Relaxed structures: Re(0001) on Ta2O5(110) (B-type pentoxide structure)

The metal film is strained to fit the substrate, and the learned potential PET-MAD placed it. DFT then relaxed the substrate's upper half and the film's two nearest planes, with the rest of the film rigid.

The substrate's slab alone (60 O and 24 Ta atoms), relaxed in r2SCAN+rVV10:
84
Lattice="5.5122 0 0 0.8067 19.9567 0 0 0 27.9562" pbc="T T F"
O 5.238 4.627 5.5
O 3.67 11.279 5.5
O 2.101 17.931 5.5
O 0.276 0.993 5.628
O 4.22 7.646 5.628
O 2.652 14.298 5.628
Ta 0.214 2.833 6.097
Ta 4.157 9.485 6.097
Ta 2.589 16.138 6.097
O 2.724 0.577 6.55
O 1.156 7.229 6.55
O 5.099 13.881 6.55
O 1.899 3.075 6.663
Ta 5.02 6.116 6.748
O 5.842 9.727 6.663
Ta 3.451 12.768 6.748
O 4.274 16.38 6.663
Ta 1.883 19.42 6.748
O 4.558 2.713 7.479
O 2.99 9.365 7.479
O 1.421 16.017 7.479
O 3.505 5.5 7.644
O 1.936 12.152 7.644
O 5.88 18.804 7.644
Ta 2.895 1.831 7.968
Ta 1.326 8.483 7.968
Ta 5.27 15.136 7.968
O 0.696 5.204 8.106
O 4.64 11.856 8.106
O 3.071 18.509 8.106
O 1.092 0.965 8.439
O 5.036 7.617 8.439
O 3.467 14.269 8.439
O 3.882 0.627 9.082
O 2.314 7.279 9.082
O 0.745 13.931 9.082
O 2.566 3.295 9.241
Ta 2.202 5.169 9.203
O 0.997 9.947 9.241
Ta 0.634 11.821 9.203
O 4.941 16.599 9.241
Ta 4.577 18.474 9.203
Ta 0.146 1.119 10.227
O 5.389 2.957 10.177
O 4.007 5.627 10.222
Ta 4.089 7.771 10.227
O 3.82 9.61 10.177
O 2.439 12.279 10.222
Ta 2.521 14.424 10.227
O 2.252 16.262 10.177
O 0.87 18.931 10.222
O 1.281 5.306 10.94
O 5.225 11.958 10.94
O 3.656 18.611 10.94
O 1.683 1.063 11.292
O 5.627 7.715 11.292
O 4.058 14.367 11.292
Ta 4.984 4.466 11.387
Ta 3.415 11.119 11.387
Ta 1.847 17.771 11.387
O 4.392 0.755 11.743
O 2.823 7.407 11.743
O 1.255 14.059 11.743
O 3.33 3.563 11.882
O 1.762 10.216 11.882
O 5.705 16.868 11.882
Ta 2.853 0.144 12.632
Ta 1.285 6.796 12.632
Ta 5.228 13.448 12.632
O 0.467 3.208 12.716
O 4.411 9.861 12.716
O 2.842 16.513 12.716
O 5.143 5.695 12.822
O 3.574 12.347 12.822
O 2.006 18.999 12.822
Ta 2.157 3.432 13.263
Ta 0.589 10.084 13.263
Ta 4.532 16.737 13.263
O 2.087 5.271 13.744
O 0.519 11.924 13.744
O 4.462 18.576 13.744
O 2.643 1.638 13.87
O 1.074 8.29 13.87
O 5.018 14.943 13.87

The strained film alone (64 Re atoms), relaxed in r2SCAN+rVV10:
64
Lattice="5.5122 0 0 0.8067 19.9567 0 0 0 27.9562" pbc="T T F"
Re 1.338 0.478 16.241
Re 4.094 0.478 16.241
Re 2.817 2.973 16.241
Re 5.573 2.973 16.241
Re 1.54 5.467 16.241
Re 4.296 5.467 16.241
Re 3.018 7.962 16.241
Re 5.775 7.962 16.241
Re 1.741 10.457 16.241
Re 4.497 10.457 16.241
Re 3.22 12.951 16.241
Re 5.976 12.951 16.241
Re 1.943 15.446 16.241
Re 4.699 15.446 16.241
Re 3.422 17.94 16.241
Re 6.178 17.94 16.241
Re 2.751 1.319 18.294
Re 5.507 1.319 18.294
Re 1.474 3.813 18.294
Re 4.23 3.813 18.294
Re 2.953 6.308 18.294
Re 5.709 6.308 18.294
Re 1.676 8.803 18.294
Re 4.432 8.803 18.294
Re 3.155 11.297 18.294
Re 5.911 11.297 18.294
Re 1.877 13.792 18.294
Re 4.633 13.792 18.294
Re 3.356 16.286 18.294
Re 6.112 16.286 18.294
Re 2.079 18.781 18.294
Re 4.835 18.781 18.294
Re 1.381 0.449 20.543
Re 4.137 0.449 20.543
Re 2.86 2.944 20.543
Re 5.616 2.944 20.543
Re 1.582 5.438 20.543
Re 4.339 5.438 20.543
Re 3.061 7.933 20.543
Re 5.818 7.933 20.543
Re 1.784 10.427 20.543
Re 4.54 10.427 20.543
Re 3.263 12.922 20.543
Re 6.019 12.922 20.543
Re 1.986 15.417 20.543
Re 4.742 15.417 20.543
Re 3.465 17.911 20.543
Re 6.221 17.911 20.543
Re 2.793 1.281 22.768
Re 5.549 1.281 22.768
Re 1.515 3.775 22.768
Re 4.271 3.775 22.768
Re 2.994 6.27 22.768
Re 5.75 6.27 22.768
Re 1.717 8.764 22.768
Re 4.473 8.764 22.768
Re 3.196 11.259 22.768
Re 5.952 11.259 22.768
Re 1.919 13.754 22.768
Re 4.675 13.754 22.768
Re 3.398 16.248 22.768
Re 6.154 16.248 22.768
Re 2.12 18.743 22.768
Re 4.876 18.743 22.768
